Relaxed structures: R-3m RbErO2(0001) on P63/mmc WSe2(0001)

2 cells of RbErO2(0001) on 2 of WSe2(0001), with [11-20] along [11-20]; the film is strained by −3.7% and −3.7% in the plane and +1.9% along its normal. The learned potential PET-MAD placed the film on the substrate, for up to three pairs of terminations. DFT then relaxed up to 6 Å on each side of the interface, with the rest of the substrate held and the rest of the film rigid, and the same atoms of each slab alone.

The interface (6 Er, 12 O, 6 Rb, 16 Se and 8 W atoms), relaxed in r2SCAN+rVV10:
48
Lattice="3.2993 0 0 0 5.7146 0 0 0 60.48" pbc="T T F"
Se 1.656 0.946 7.353
Se 0.006 3.803 7.353
W 0.004 1.898 9.016
W 1.653 4.755 9.016
Se 1.653 0.945 10.677
Se 0.004 3.803 10.677
Se 0 1.905 13.993
Se 1.65 4.762 13.993
W 1.65 0.952 15.659
W 0 3.81 15.659
Se 0 1.905 17.325
Se 1.65 4.762 17.325
Se 1.65 0.952 20.534
Se 0 3.81 20.534
W 0 1.905 22.2
W 1.65 4.762 22.2
Se 1.65 0.952 23.867
Se 0 3.81 23.867
Se 3.258 1.931 27.154
Se 1.608 4.789 27.16
W 1.608 0.986 28.827
W 3.258 3.83 28.827
Se 3.257 1.93 30.5
Se 1.608 4.792 30.487
Rb 3.25 4.054 33.773
O 1.599 3.041 35.645
O 3.249 0.068 35.737
Er 3.249 2.014 36.757
Er 1.599 4.889 36.903
O 1.599 1.108 37.998
O 3.249 3.897 38.049
Rb 3.248 0.12 40.119
Rb 1.599 2.978 40.119
O 3.247 2.026 42.235
O 1.598 4.883 42.235
Er 1.598 1.073 43.414
Er 3.248 3.93 43.414
O 3.248 0.121 44.593
O 1.598 2.978 44.593
Rb 3.248 2.025 46.708
Rb 1.599 4.883 46.708
O 1.595 1.039 48.817
O 3.244 3.961 48.769
Er 1.597 2.97 49.949
Er 3.247 0.129 50.091
O 3.246 2.075 51.147
O 1.597 4.822 51.236
Rb 3.247 3.81 53.103

The strained slab of R-3m RbErO2(0001) alone (6 Er, 12 O and 6 Rb atoms), relaxed in r2SCAN+rVV10:
24
Lattice="3.2993 0 0 0 5.7146 0 0 0 33.6" pbc="T T F"
Rb 3.246 4.068 7.219
O 1.596 3.052 9.008
O 3.245 0.077 9.107
Er 3.245 2.02 10.145
Er 1.595 4.899 10.296
O 1.596 1.119 11.37
O 3.245 3.904 11.421
Rb 3.246 0.129 13.508
Rb 1.596 2.986 13.508
O 3.245 2.034 15.624
O 1.595 4.892 15.624
Er 1.596 1.082 16.803
Er 3.245 3.939 16.803
O 3.245 0.13 17.983
O 1.596 2.987 17.983
Rb 3.246 2.034 20.097
Rb 1.596 4.891 20.097
O 1.593 1.048 22.207
O 3.242 3.97 22.159
Er 1.595 2.978 23.339
Er 3.244 0.137 23.48
O 3.244 2.084 24.537
O 1.594 4.831 24.626
Rb 3.244 3.818 26.493
